Relaxed point defects in Tl2Sn2S5 (C2/c)

Each is one defect in a periodic cell, named by the atoms that it adds and removes. Nearby atoms may have rearranged, and its site needn't be the most stable one. Unless it was free, the lattice is the bulk crystal's, which may come from another functional.

One S vacancy (S29Sn12Tl12, charge +2), loosely relaxed in r2SCAN+rVV10:
53
Lattice="11.1269 0 0.0128 -3.6571 0 10.9601 5.5635 -11.4891 0.0064" pbc="T T T"
S 7.449 -8.296 0.526
S 1.994 -4.204 0.454
S 7.617 -0.324 0.542
Sn 4.271 -5.048 0.649
Sn 9.881 -8.892 0.685
Sn 9.669 -1.481 0.786
S 10.691 -6.548 1.211
S 5.226 -2.716 1.217
Tl 13.419 -8.886 2.026
Tl 7.865 -5.19 2.044
Tl 2.472 -1.256 1.973
S 10.272 -10.176 2.75
S 4.66 -6.311 2.753
S 10.361 -2.552 2.836
Tl 12.364 -5.15 3.457
Tl 6.766 -1.34 3.509
Tl 6.677 -9.024 3.602
S 3.971 -10.568 3.995
S 9.498 -6.635 4.17
S 3.963 -2.779 4.163
Sn 4.984 -5.009 4.84
Sn 10.536 -8.855 4.85
Sn -0.532 -1.197 4.917
S 12.83 -8.006 4.997
S 1.74 -0.358 5.049
S 7.268 -4.181 5.052
S 11.363 -11.095 5.93
S 5.764 -7.283 5.915
S 0.215 -3.437 5.943
Sn 13.635 -10.234 5.986
Sn 8.043 -6.446 6.136
Sn 2.513 -2.623 6.137
S 9.068 -8.683 6.809
S 3.524 -4.851 6.804
S 9.112 -0.887 6.875
Tl 6.338 -10.134 7.45
Tl 0.607 -6.331 7.504
Tl 6.393 -2.456 7.489
S 2.898 -8.915 8.061
S 8.327 -5.161 8.237
S 2.817 -1.306 8.23
Tl 5.02 -6.445 8.915
Tl 10.609 -10.203 8.982
Tl -0.512 -2.589 8.956
S 2.212 -4.943 9.731
S 7.801 -8.759 9.774
Sn 3.481 -10.214 10.018
S 7.675 -0.745 10.11
Sn 8.694 -6.44 10.334
Sn 3.092 -2.638 10.273
S 5.616 -11.183 10.409
S 10.979 -7.272 10.542
S 5.398 -3.485 10.513

One S vacancy (S29Sn12Tl12, charge -2), relaxed in r2SCAN+rVV10:
53
Lattice="11.1269 0 0.0128 -3.6571 0 10.9601 5.5635 -11.4891 0.0064" pbc="T T T"
S 7.546 -7.989 0.431
S 7.655 -0.306 0.429
S 2.237 -4.336 0.483
Sn 9.886 -1.202 0.649
Sn 9.83 -8.781 0.658
Sn 4.617 -5.273 0.913
S 5.196 -2.56 1.148
S 10.812 -6.496 1.218
S 5.284 -10.4 1.273
Tl 13.484 -9.071 1.859
Tl 7.948 -5.127 2.03
Tl 2.432 -1.41 2.051
S 10.212 -10.061 2.753
S 10.228 -2.488 2.754
Tl 12.413 -5.115 3.44
Tl 6.807 -1.436 3.423
Tl 6.905 -9.074 3.598
S 3.976 -10.432 4.163
S 9.561 -6.536 4.24
S 4.046 -2.603 4.264
Sn 4.665 -5.293 4.58
Sn -0.585 -1.196 4.844
Sn 10.587 -8.785 4.852
S 12.874 -7.995 5.049
S 7.045 -4.344 4.995
S 1.644 -0.291 5.055
S 11.35 -11.088 5.848
S 0.255 -3.413 5.921
S 5.77 -7.486 6.04
Sn 13.617 -10.295 6.115
Sn 7.942 -6.441 6.124
Sn 2.535 -2.58 6.146
S 9.064 -8.694 6.763
S 3.538 -4.781 6.819
S 9.012 -1.075 6.76
Tl 6.154 -2.607 7.35
Tl 0.685 -6.248 7.495
Tl 6.179 -10.18 7.573
S 2.812 -9.017 8.216
S 8.366 -5.162 8.225
S 2.837 -1.25 8.217
Tl 10.64 -10.167 8.915
Tl 4.996 -6.267 8.954
Tl -0.443 -2.589 9.156
S 7.753 -8.725 9.748
S 2.157 -4.81 9.657
S 7.803 -1.106 9.736
Sn 3.161 -10.29 10.328
Sn 8.817 -6.429 10.326
Sn 3.128 -2.584 10.288
S 11.003 -7.449 10.422
S 5.401 -3.424 10.547
S 5.419 -11.083 10.629

One S vacancy (S29Sn12Tl12, charge +1, atomic moments summing to 0.7 μB), relaxed in r2SCAN+rVV10:
53
Lattice="11.1269 0 0.0128 -3.6571 0 10.9601 5.5635 -11.4891 0.0064" pbc="T T T"
S 7.454 -8.329 0.447
S 1.997 -4.219 0.469
S 7.469 -0.288 0.527
Sn 9.875 -8.908 0.656
Sn 4.293 -5.042 0.658
Sn 9.732 -1.192 1.013
S 10.692 -6.563 1.202
S 5.182 -2.71 1.231
Tl 2.44 -1.288 1.907
Tl 13.394 -8.923 1.995
Tl 7.907 -5.103 2.032
S 10.242 -10.174 2.748
S 4.669 -6.325 2.756
S 9.992 -2.786 3.012
Tl 6.592 -9.041 3.533
Tl 12.258 -5.092 3.477
Tl 6.725 -1.342 3.497
S 3.926 -10.674 3.919
S 9.483 -6.648 4.141
S 3.911 -2.828 4.159
Sn 10.546 -8.85 4.84
Sn 4.984 -5.031 4.848
S 12.843 -8.005 4.924
Sn -0.603 -1.374 4.917
S 1.648 -0.464 4.958
S 7.253 -4.187 5.066
Sn 13.673 -10.23 5.939
S 5.789 -7.309 5.919
S 11.389 -11.064 5.953
Sn 8.054 -6.447 6.123
S 0.244 -3.522 6.11
Sn 2.514 -2.649 6.163
S 9.109 -8.657 6.814
S 3.574 -4.859 6.842
S 9.123 -0.9 6.876
Tl 6.416 -10.203 7.4
Tl 0.744 -6.397 7.539
Tl 6.391 -2.455 7.559
S 3.109 -8.866 7.933
S 8.348 -5.158 8.231
S 2.889 -1.302 8.21
Tl 10.576 -10.244 9.02
Tl 5.084 -6.343 8.996
Tl -0.508 -2.572 8.998
S 7.782 -8.726 9.73
S 2.263 -4.88 9.759
Sn 3.521 -10.237 9.889
S 7.613 -0.625 9.92
Sn 8.708 -6.438 10.331
Sn 3.157 -2.547 10.347
S 5.656 -11.192 10.402
S 11 -7.262 10.544
S 5.475 -3.276 10.636

One Tl vacancy (S30Sn12Tl11, charge -1), relaxed in r2SCAN+rVV10:
53
Lattice="11.1269 0 0.0128 -3.6571 0 10.9601 5.5635 -11.4891 0.0064" pbc="T T T"
S 7.623 -8.025 0.394
S 2.01 -4.177 0.397
S 7.628 -0.357 0.441
Sn 9.871 -8.876 0.648
Sn 4.282 -4.994 0.652
Sn 9.905 -1.161 0.698
S 10.816 -6.559 1.229
S 5.226 -2.686 1.22
S 5.35 -10.415 1.35
Tl 13.631 -8.97 2.023
Tl 7.92 -5.264 1.991
Tl 2.408 -1.199 2.062
S 10.299 -10.155 2.728
S 4.612 -6.297 2.718
S 10.224 -2.498 2.769
Tl 12.419 -5.154 3.462
Tl 6.848 -1.325 3.461
S 3.997 -10.434 4.24
S 9.602 -6.577 4.202
S 4.007 -2.767 4.213
Sn 10.535 -8.861 4.823
Sn 4.986 -5.057 4.833
Sn -0.581 -1.201 4.846
S 7.256 -4.205 5.032
S 12.816 -8.049 5.066
S 1.691 -0.367 5.083
S 5.782 -7.319 5.833
S 11.302 -11.14 5.922
S 0.21 -3.469 5.921
Sn 13.582 -10.326 6.14
Sn 8.03 -6.479 6.077
Sn 2.473 -2.607 6.122
S 9.059 -8.705 6.777
S 3.465 -4.893 6.758
S 9.011 -1.104 6.781
Tl 6.179 -10.088 7.419
Tl 0.627 -6.327 7.478
Tl 6.193 -2.529 7.515
S 2.773 -9.03 8.22
S 8.363 -5.184 8.191
S 2.818 -1.345 8.236
Tl 5.092 -6.327 8.943
Tl 10.633 -10.167 8.969
Tl -0.487 -2.469 8.977
S 7.788 -8.758 9.722
S 2.224 -4.918 9.748
S 7.764 -1.08 9.731
Sn 3.163 -10.272 10.349
Sn 8.724 -6.446 10.301
Sn 3.181 -2.618 10.332
S 5.435 -11.119 10.52
S 10.997 -7.259 10.523
S 5.442 -3.449 10.581

One Sn vacancy (S30Sn11Tl12, charge -4), relaxed in r2SCAN+rVV10:
53
Lattice="11.1269 0 0.0128 -3.6571 0 10.9601 5.5635 -11.4891 0.0064" pbc="T T T"
S 2.002 -4.168 0.378
S 7.62 -0.454 0.359
S 7.582 -7.93 0.515
Sn 9.741 -8.939 0.56
Sn 4.252 -5.029 0.656
Sn 9.892 -1.262 0.738
S 5.214 -2.763 1.245
S 5.185 -10.494 1.277
S 10.887 -6.653 1.321
Tl 2.227 -0.917 1.532
Tl 13.548 -9.193 1.831
Tl 7.907 -5.311 1.952
S 10.092 -10.119 2.794
S 4.604 -6.287 2.768
S 10.065 -2.556 2.861
Tl 6.8 -9.041 3.295
Tl 12.339 -5.053 3.421
Tl 6.717 -1.272 3.517
S 3.945 -10.442 4.144
S 9.538 -6.53 4.202
S 3.929 -2.766 4.164
Sn 10.524 -8.824 4.833
S 12.788 -7.948 4.79
Sn 4.996 -4.983 4.856
Sn -0.623 -1.211 4.878
S 7.239 -4.131 5.101
S 1.637 -0.379 5.069
S 5.799 -7.261 5.865
S 11.414 -11.004 5.985
S 0.174 -3.476 5.982
Sn 13.663 -10.085 6.092
Sn 8.065 -6.46 6.148
Sn 2.445 -2.623 6.114
S 3.438 -4.899 6.744
S 9.129 -8.652 6.832
S 9.016 -0.983 6.808
Tl 0.847 -6.601 7.471
Tl 5.932 -10.225 7.754
Tl 6.272 -2.491 7.75
S 3.032 -8.874 8.08
S 8.371 -5.117 8.212
S 2.846 -1.389 8.201
Tl 4.938 -6.486 8.989
Tl -0.526 -2.376 9.003
Tl 11.791 -10.153 9.389
S 7.687 -8.617 9.625
S 2.137 -4.929 9.706
S 7.858 -1.328 9.905
Sn 8.668 -6.43 10.315
Sn 3.136 -2.655 10.322
S 5.796 -11.174 10.555
S 10.946 -7.271 10.578
S 5.351 -3.579 10.605

One Sn vacancy (S30Sn11Tl12, charge -3, atomic moments summing to 0.7 μB), loosely relaxed in r2SCAN+rVV10:
53
Lattice="11.1269 0 0.0128 -3.6571 0 10.9601 5.5635 -11.4891 0.0064" pbc="T T T"
S 1.996 -4.155 0.397
S 7.625 -0.451 0.373
S 7.543 -7.997 0.524
Sn 9.714 -8.984 0.556
Sn 4.254 -5.018 0.66
Sn 9.838 -1.378 0.744
S 10.854 -6.655 1.323
S 5.25 -2.774 1.261
S 5.205 -10.621 1.429
Tl 2.372 -1.029 1.663
Tl 13.356 -9.096 1.813
Tl 7.892 -5.351 1.928
S 10.132 -10.146 2.803
S 4.585 -6.298 2.769
S 10.078 -2.644 2.859
Tl 6.881 -8.987 3.367
Tl 12.338 -5.041 3.415
Tl 6.73 -1.269 3.527
S 3.963 -10.512 4.004
S 9.523 -6.545 4.221
S 3.947 -2.77 4.175
Sn 10.521 -8.831 4.84
S 12.8 -7.956 4.753
Sn -0.59 -1.248 4.841
Sn 5.003 -4.994 4.851
S 1.654 -0.384 5.044
S 7.242 -4.128 5.094
S 5.788 -7.272 5.88
S 11.436 -10.992 6.004
Sn 13.694 -10.054 6.026
S 0.188 -3.469 6.005
Sn 2.466 -2.616 6.125
Sn 8.046 -6.446 6.166
S 9.127 -8.644 6.845
S 3.475 -4.875 6.765
S 9.044 -0.924 6.755
Tl 0.839 -6.548 7.45
Tl 6.315 -2.441 7.692
Tl 6.011 -10.256 7.756
S 2.992 -8.884 8.047
S 8.359 -5.1 8.226
S 2.897 -1.361 8.194
Tl 4.913 -6.549 8.967
Tl -0.564 -2.344 9.03
Tl 11.575 -10.074 9.252
S 7.72 -8.643 9.661
S 2.133 -4.913 9.694
S 7.819 -1.024 9.971
Sn 8.646 -6.417 10.321
Sn 3.14 -2.647 10.306
S 5.793 -11.214 10.568
S 10.936 -7.239 10.578
S 5.375 -3.584 10.562

One interstitial S atom (S31Sn12Tl12, charge -2), loosely relaxed in r2SCAN+rVV10:
55
Lattice="11.1269 0 0.0128 -3.6571 0 10.9601 5.5635 -11.4891 0.0064" pbc="T T T"
S 7.746 -0.223 0.349
S 7.515 -8.001 0.423
S 2.251 -4.384 0.48
Sn 9.829 -8.766 0.627
Sn 9.922 -1.22 0.637
Sn 4.727 -5.187 0.739
S 5.175 -2.365 0.935
S 10.712 -6.448 1.098
S 5.375 -10.479 1.314
Tl 13.513 -8.955 1.956
Tl 7.879 -5.121 1.988
Tl 2.451 -1.284 1.999
S 10.205 -10.092 2.701
S 10.174 -2.557 2.724
S 4.342 -7.045 3.072
Tl 6.908 -1.237 3.125
S 3.855 -3.688 3.424
Tl 6.675 -8.873 3.54
Tl 12.347 -5.333 3.452
S 3.952 -10.513 4.14
S 9.485 -6.651 4.22
S 4.425 -2.07 4.604
Sn 10.526 -8.889 4.844
Sn 4.878 -5.55 4.84
Sn -0.639 -1.279 4.814
S 7.076 -4.45 4.974
S 1.587 -0.368 4.967
S 12.799 -8.089 5.063
S 11.344 -11.155 5.86
S 0.278 -3.463 5.897
Sn 13.61 -10.349 6.1
Sn 2.494 -2.495 6.145
Sn 8.031 -6.525 6.201
S 5.792 -7.471 6.297
S 3.516 -4.792 6.703
S 9.04 -8.794 6.791
S 9 -1.125 6.76
Tl 6.232 -2.634 7.347
Tl 0.616 -6.345 7.511
Tl 6.231 -10.294 7.582
S 2.961 -1.113 8.113
S 2.836 -9.05 8.186
S 8.501 -5.188 8.212
Tl 10.748 -10.131 8.917
Tl 4.903 -6.158 9.085
Tl -0.434 -2.61 9.187
S 2.085 -4.552 9.312
S 7.787 -8.739 9.74
S 7.821 -1.129 9.718
Sn 3.141 -2.449 10.167
Sn 3.164 -10.3 10.307
Sn 8.866 -6.461 10.336
S 11.092 -7.43 10.406
S 5.354 -3.4 10.527
S 5.429 -11.066 10.58

One interstitial S atom (S31Sn12Tl12, charge -1, atomic moments summing to 0.7 μB), loosely relaxed in r2SCAN+rVV10:
55
Lattice="11.1269 0 0.0128 -3.6571 0 10.9601 5.5635 -11.4891 0.0064" pbc="T T T"
S 7.567 -8.062 0.411
S 2.107 -4.297 0.409
S 7.705 -0.302 0.408
Sn 9.868 -8.839 0.615
Sn 9.924 -1.24 0.637
Sn 4.466 -5.155 0.667
S 10.723 -6.511 1.109
S 5.295 -2.614 1.146
S 5.35 -10.479 1.289
Tl 7.854 -5.183 1.93
Tl 13.588 -8.933 1.97
Tl 2.482 -1.221 2.017
S 10.258 -10.123 2.7
S 10.188 -2.553 2.747
S 4.591 -6.835 2.825
Tl 7.027 -1.258 3.278
Tl 6.799 -8.938 3.486
Tl 12.201 -5.243 3.475
S 3.666 -3.569 3.539
S 3.984 -10.464 4.177
S 9.47 -6.65 4.162
S 4.45 -1.992 4.68
Sn 10.558 -8.868 4.82
Sn 4.88 -5.436 4.797
Sn -0.623 -1.262 4.828
S 7.086 -4.389 4.941
S 12.833 -8.037 5.04
S 1.61 -0.384 5.004
S 11.352 -11.103 5.896
S 0.266 -3.462 5.934
Sn 13.623 -10.304 6.122
S 5.744 -7.453 6.129
Sn 7.999 -6.518 6.134
Sn 2.501 -2.501 6.187
S 9.034 -8.764 6.744
S 3.543 -4.773 6.752
S 8.993 -1.112 6.752
Tl 6.228 -2.644 7.384
Tl 6.195 -10.254 7.547
Tl 0.624 -6.307 7.474
S 2.844 -9.034 8.207
S 8.411 -5.184 8.165
S 2.821 -1.193 8.239
Tl 10.66 -10.157 8.949
Tl 4.997 -6.26 9.046
Tl -0.468 -2.544 9.065
S 2.203 -4.772 9.497
S 7.783 -8.753 9.694
S 7.821 -1.127 9.704
Sn 3.183 -10.327 10.303
Sn 8.78 -6.45 10.284
Sn 3.175 -2.556 10.263
S 11.022 -7.376 10.389
S 5.458 -11.13 10.541
S 5.425 -3.441 10.527

One interstitial Tl atom (S30Sn12Tl13, charge +3), relaxed in r2SCAN+rVV10:
55
Lattice="11.1269 0 0.0128 -3.6571 0 10.9601 5.5635 -11.4891 0.0064" pbc="T T T"
S 2.134 -4.116 0.217
S 7.61 -7.941 0.342
S 7.686 -0.422 0.419
Sn 9.865 -8.8 0.608
Sn 4.427 -4.971 0.605
Sn 9.975 -1.217 0.592
S 5.285 -10.383 1.213
S 10.892 -6.499 1.235
S 5.321 -2.695 1.156
Tl 13.446 -9.124 1.849
Tl 8.045 -5.149 1.967
Tl 2.548 -1.05 1.97
S 10.177 -10.134 2.683
S 4.563 -6.283 2.694
Tl 1.466 -4.599 2.743
S 10.347 -2.468 2.732
Tl 6.821 -8.867 3.364
Tl 6.931 -1.373 3.435
S 4.016 -2.749 4.095
S 3.974 -10.338 4.18
S 9.712 -6.547 4.229
Sn -0.506 -1.042 4.709
Sn 10.558 -8.943 4.802
S 12.895 -8.124 4.829
Sn 5.062 -5.008 4.751
S 7.324 -4.18 4.996
S 1.77 -0.269 5.011
Tl 1.042 -5.711 5.403
S 11.38 -11.158 5.871
S 5.832 -7.245 5.864
S 0.271 -3.315 6.045
Sn 8.094 -6.417 6.104
Sn 2.603 -2.481 6.074
Sn 13.661 -10.406 6.183
S 3.445 -4.89 6.632
S 9.174 -1.109 6.708
S 9.144 -8.671 6.781
Tl 6.21 -10.05 7.447
Tl 6.332 -2.589 7.534
S 2.802 -8.963 8.145
Tl 11.648 -6.799 8.088
S 8.584 -5.15 8.169
S 2.99 -1.303 8.195
Tl 10.609 -10.367 8.92
Tl 5.09 -6.294 8.91
Tl -0.276 -2.3 9.023
S 2.26 -4.925 9.633
S 7.824 -8.736 9.716
S 7.865 -1.056 9.662
Sn 3.171 -10.219 10.279
Sn 8.715 -6.46 10.258
Sn 3.292 -2.636 10.274
S 5.462 -11.01 10.458
S 5.544 -3.503 10.54
S 11.01 -7.305 10.634

One interstitial Tl atom (S30Sn12Tl13, charge +1), loosely relaxed in r2SCAN+rVV10:
55
Lattice="11.1269 0 0.0128 -3.6571 0 10.9601 5.5635 -11.4891 0.0064" pbc="T T T"
S 7.664 -8.018 0.082
S 1.983 -4.144 0.392
S 7.585 -0.418 0.497
Sn 9.87 -8.881 0.594
Sn 4.241 -4.997 0.632
Sn 9.904 -1.101 0.583
S 5.23 -10.268 1.086
S 10.796 -6.574 1.261
S 5.268 -2.785 1.309
Tl 13.448 -8.984 1.961
Tl 2.537 -1.295 2.009
Tl 8.681 -4.4 2.129
S 10.598 -2.353 2.64
Tl 7.105 -6.876 2.664
S 10.084 -10.084 2.752
S 4.228 -6.268 2.793
Tl 12.448 -5.098 3.445
Tl 6.773 -1.348 3.543
Tl 6.662 -9.64 3.726
S 3.891 -10.623 4.082
S 3.95 -2.769 4.315
S 9.725 -6.467 4.411
Sn 10.54 -8.837 4.848
Sn 4.887 -5.067 4.884
Sn -0.602 -1.301 4.906
S 12.848 -8.083 4.986
S 7.172 -4.26 5.051
S 1.648 -0.451 5.217
S 5.769 -7.342 5.836
S 11.267 -11.123 5.899
S 0.144 -3.532 5.94
Sn 13.555 -10.33 6.07
Sn 8.031 -6.472 6.188
Sn 2.429 -2.728 6.232
S 8.972 -8.772 6.736
S 3.375 -5 6.802
S 8.943 -1.118 6.76
Tl 6.119 -2.448 7.42
Tl 0.626 -6.433 7.488
Tl 6.138 -10.13 7.578
S 2.826 -9.036 8.104
S 8.367 -5.151 8.238
S 2.77 -1.375 8.271
Tl 5.178 -6.206 8.918
Tl -0.505 -2.51 8.95
Tl 10.604 -10.143 8.99
S 7.828 -8.755 9.727
S 7.789 -1.096 9.659
S 2.207 -4.94 9.756
Sn 3.187 -10.312 10.193
Sn 8.708 -6.423 10.332
Sn 3.153 -2.655 10.346
S 5.48 -3.386 10.425
S 5.454 -11.145 10.515
S 10.968 -7.259 10.571

One interstitial Tl atom (S30Sn12Tl13, charge +2, atomic moments summing to 0.7 μB), relaxed in r2SCAN+rVV10:
55
Lattice="11.1269 0 0.0128 -3.6571 0 10.9601 5.5635 -11.4891 0.0064" pbc="T T T"
S 7.667 -7.98 0.085
S 1.985 -4.154 0.408
S 7.585 -0.361 0.463
Sn 9.885 -8.878 0.607
Sn 4.257 -4.974 0.599
Sn 9.879 -1.098 0.63
S 5.307 -10.305 1.194
S 10.797 -6.562 1.257
S 5.273 -2.759 1.29
Tl 13.476 -8.992 1.963
Tl 8.581 -4.486 2.013
Tl 2.47 -1.333 1.98
Tl 7.106 -6.997 2.576
S 10.059 -10.108 2.75
S 10.434 -2.438 2.671
S 4.365 -6.244 2.782
Tl 1.352 -5.169 3.451
Tl 6.777 -1.302 3.514
Tl 6.65 -9.579 3.906
S 3.918 -10.586 4.125
S 9.632 -6.536 4.292
S 3.967 -2.744 4.307
Sn 10.541 -8.869 4.842
Sn 4.944 -5.014 4.887
Sn -0.63 -1.315 4.908
S 12.83 -8.073 5.01
S 7.229 -4.225 5.052
S 1.631 -0.457 5.124
S 11.285 -11.129 5.908
S 5.762 -7.308 5.878
S 0.159 -3.542 5.925
Sn 13.563 -10.308 6.108
Sn 8.04 -6.464 6.173
Sn 2.448 -2.746 6.226
S 8.956 -8.775 6.714
S 3.393 -5.001 6.78
S 8.954 -1.099 6.789
Tl 6.159 -2.451 7.429
Tl 0.619 -6.437 7.52
Tl 6.135 -10.164 7.614
S 2.822 -9.021 8.155
S 8.392 -5.153 8.23
S 2.761 -1.344 8.229
Tl 5.199 -6.194 8.895
Tl -0.521 -2.525 8.945
Tl 10.601 -10.139 8.954
S 7.825 -8.741 9.726
S 2.202 -4.899 9.711
S 7.774 -1.107 9.71
Sn 3.17 -10.334 10.225
Sn 8.727 -6.422 10.331
Sn 3.133 -2.608 10.319
S 5.452 -3.375 10.439
S 5.449 -11.129 10.527
S 10.993 -7.259 10.585

One interstitial Sn atom (S30Sn13Tl12, charge +4), loosely relaxed in r2SCAN+rVV10:
55
Lattice="11.1269 0 0.0128 -3.6571 0 10.9601 5.5635 -11.4891 0.0064" pbc="T T T"
S 2.023 -4.167 0.433
S 7.601 -8.017 0.454
S 7.552 -0.355 0.633
Sn 9.83 -8.928 0.75
Sn 9.846 -1.252 0.664
Sn 4.311 -4.811 0.831
S 5.014 -10.208 1.097
S 5.283 -2.547 1.176
S 10.818 -6.612 1.292
Tl 7.917 -5.194 2.002
Tl 2.405 -1.216 2.091
Tl 13.33 -8.54 2.658
S 10.385 -10.178 2.801
S 4.563 -6.311 2.757
S 10.281 -2.426 2.766
Tl 6.727 -8.943 3.475
Tl 12.284 -4.952 3.49
Tl 6.944 -1.481 3.595
S 3.947 -10.358 4.162
S 9.476 -6.611 4.228
S 3.988 -2.78 4.178
Sn 10.427 -8.822 4.859
Sn 4.916 -5.05 4.899
Sn -0.539 -1.135 4.857
S 7.211 -4.263 5.071
S 1.721 -0.27 5.093
S 12.739 -7.958 5.156
S 11.35 -11.155 5.869
S 5.68 -7.348 5.911
S 0.198 -3.357 5.935
Sn 7.944 -6.492 6.145
Sn 2.491 -2.563 6.106
Sn 13.663 -10.283 6.152
S 9.024 -8.746 6.844
S 3.422 -4.832 6.83
S 9.048 -1.009 6.777
Tl 11.579 -6.147 7.432
Tl 6.232 -10.161 7.523
Tl 6.239 -2.694 7.536
S 2.569 -8.935 8.206
S 8.246 -5.19 8.245
S 2.843 -1.301 8.247
Tl 10.796 -10.586 8.36
Tl 4.997 -6.403 8.912
Tl -0.526 -2.419 8.998
S 7.678 -0.986 9.708
S 2.106 -5.059 9.826
S 7.947 -8.898 9.907
Sn 3.079 -2.796 10.176
Sn 3.131 -10.173 10.264
S 10.96 -7.253 10.393
Sn 8.664 -6.36 10.352
S 5.357 -11.085 10.559
S 5.367 -3.446 10.576
Sn 10.212 -9.557 10.971

One interstitial Sn atom (S30Sn13Tl12, charge +2), relaxed in r2SCAN+rVV10:
55
Lattice="11.1269 0 0.0128 -3.6571 0 10.9601 5.5635 -11.4891 0.0064" pbc="T T T"
S 7.598 -8.053 0.436
S 1.961 -4.079 0.498
S 7.644 -0.51 0.587
Sn 9.871 -8.864 0.671
Sn 9.968 -1.32 0.654
Sn 4.264 -4.851 0.751
S 5.266 -10.415 1.233
S 10.759 -6.53 1.278
S 5.25 -2.614 1.254
Tl 7.922 -5.224 1.957
Tl 2.517 -1.175 2.072
Tl 13.509 -8.568 2.555
S 10.385 -10.106 2.722
S 4.602 -6.29 2.753
S 10.334 -2.496 2.782
Tl 6.868 -8.985 3.488
Tl 12.332 -5.001 3.466
Tl 7.049 -1.538 3.499
S 4.044 -10.367 4.192
S 9.524 -6.597 4.227
S 4.002 -2.798 4.217
Sn 10.536 -8.809 4.833
Sn -0.513 -1.165 4.847
Sn 4.958 -5.071 4.887
S 12.829 -7.946 5.145
S 7.248 -4.275 5.069
S 1.752 -0.335 5.113
S 11.448 -11.15 5.614
S 5.755 -7.353 5.925
S 0.185 -3.428 5.92
Sn 13.678 -10.272 6.142
Sn 2.475 -2.654 6.117
Sn 8.018 -6.507 6.162
S 9.133 -8.739 6.838
S 3.482 -4.88 6.834
S 9.066 -1.03 6.758
Tl 6.245 -10.139 7.531
Tl 0.572 -6.197 7.504
Tl 6.299 -2.709 7.496
Tl 10.537 -11.076 8.209
S 2.685 -8.995 8.237
S 8.316 -5.146 8.227
S 2.637 -1.404 8.274
Tl 5.004 -6.42 8.964
Tl -0.502 -2.478 8.988
S 7.82 -1.099 9.701
S 7.908 -8.742 9.825
S 2.238 -4.952 9.847
Sn 3.199 -10.291 10.282
Sn 3.182 -2.697 10.324
Sn 8.662 -6.29 10.379
S 5.47 -11.098 10.51
S 11.005 -6.987 10.463
S 5.476 -3.496 10.526
Sn 10.429 -9.57 10.745

One interstitial Sn atom (S30Sn13Tl12, charge +3, atomic moments summing to 0.7 μB), relaxed in r2SCAN+rVV10:
55
Lattice="11.1269 0 0.0128 -3.6571 0 10.9601 5.5635 -11.4891 0.0064" pbc="T T T"
Sn 13.87 -9.554 0.024
S 1.983 -4.128 0.447
S 7.571 -8.024 0.454
S 7.562 -0.485 0.606
Sn 9.821 -8.88 0.731
Sn 4.27 -4.883 0.747
Sn 9.889 -1.29 0.656
S 5.092 -10.304 1.15
S 5.239 -2.626 1.213
S 10.78 -6.565 1.304
Tl 7.903 -5.2 1.987
Tl 2.429 -1.209 2.075
Tl 13.388 -8.432 2.669
S 4.576 -6.303 2.749
S 10.369 -10.14 2.778
S 10.278 -2.456 2.78
Tl 6.752 -8.954 3.479
Tl 12.288 -4.935 3.494
Tl 6.946 -1.488 3.546
S 3.945 -10.362 4.165
S 9.482 -6.6 4.239
S 3.97 -2.776 4.186
Sn -0.546 -1.133 4.85
Sn 10.445 -8.818 4.863
Sn 4.914 -5.047 4.884
S 7.206 -4.257 5.058
S 1.716 -0.277 5.09
S 12.737 -7.947 5.217
S 11.353 -11.159 5.798
S 5.686 -7.341 5.913
S 0.189 -3.361 5.944
Sn 2.481 -2.574 6.118
Sn 13.644 -10.286 6.151
Sn 7.948 -6.486 6.15
S 9.025 -8.74 6.843
S 3.428 -4.844 6.818
S 9.042 -1.015 6.772
Tl 6.216 -10.155 7.531
Tl 11.583 -6.136 7.475
Tl 6.235 -2.69 7.523
S 2.59 -8.971 8.229
S 8.249 -5.16 8.233
S 2.819 -1.314 8.252
Tl 10.713 -10.686 8.351
Tl 4.967 -6.408 8.929
Tl -0.511 -2.418 9.014
S 7.737 -1.047 9.705
S 2.158 -4.988 9.791
S 7.867 -8.801 9.859
Sn 3.14 -10.223 10.281
Sn 3.125 -2.73 10.256
S 10.96 -7.128 10.413
Sn 8.634 -6.323 10.36
S 5.388 -11.082 10.555
S 5.412 -3.486 10.56

S in place of one Tl atom (S31Sn12Tl11, charge +3), loosely relaxed in r2SCAN+rVV10:
54
Lattice="11.1269 0 0.0128 -3.6571 0 10.9601 5.5635 -11.4891 0.0064" pbc="T T T"
S 1.957 -4.085 0.415
S 7.563 -8.09 0.466
Sn 4.21 -4.975 0.58
S 7.751 -0.395 0.59
Sn 9.889 -8.763 0.687
Sn 9.835 -1.567 0.661
S 10.808 -6.505 1.283
S 5.261 -2.695 1.258
S 6.23 -11.052 1.712
Tl 13.514 -8.882 1.959
Tl 7.866 -5.32 2.043
Tl 3.152 -0.866 2.276
S 4.537 -6.296 2.644
S 10.393 -10.111 2.731
S 10.247 -2.625 2.819
S 5.915 -9.527 2.989
Tl 1.323 -5.033 3.439
Tl 6.914 -1.388 3.583
S 4.354 -10.33 4.044
S 3.876 -2.801 4.081
S 9.656 -6.574 4.274
Sn -0.396 -1.181 4.745
Sn 4.99 -5.143 4.767
Sn 10.435 -8.878 4.92
S 7.212 -4.195 4.961
S 1.851 -0.263 5.031
S 12.849 -8.274 5.059
S 5.778 -7.354 5.752
S 11.045 -11.2 6.034
S 0.221 -3.307 5.968
Sn 8.008 -6.451 6.088
Sn 2.519 -2.51 6.14
Sn 13.239 -10.291 6.389
S 8.966 -0.874 6.485
S 3.538 -4.765 6.723
S 8.998 -8.644 6.878
Tl 6.277 -10.144 7.443
Tl 0.558 -6.265 7.443
Tl 6.241 -2.63 7.493
S 8.258 -5.111 8.174
S 2.699 -8.974 8.331
S 2.84 -1.241 8.257
Tl 4.983 -6.458 8.81
Tl -0.64 -2.444 8.948
Tl 10.495 -10.197 9.085
S 7.718 -8.684 9.729
S 2.127 -4.822 9.652
S 7.667 -0.909 9.794
Sn 3.361 -10.269 10.31
Sn 8.655 -6.34 10.296
Sn 3.124 -2.597 10.288
S 10.93 -7.184 10.448
S 5.362 -3.594 10.501
S 5.566 -11.199 10.596
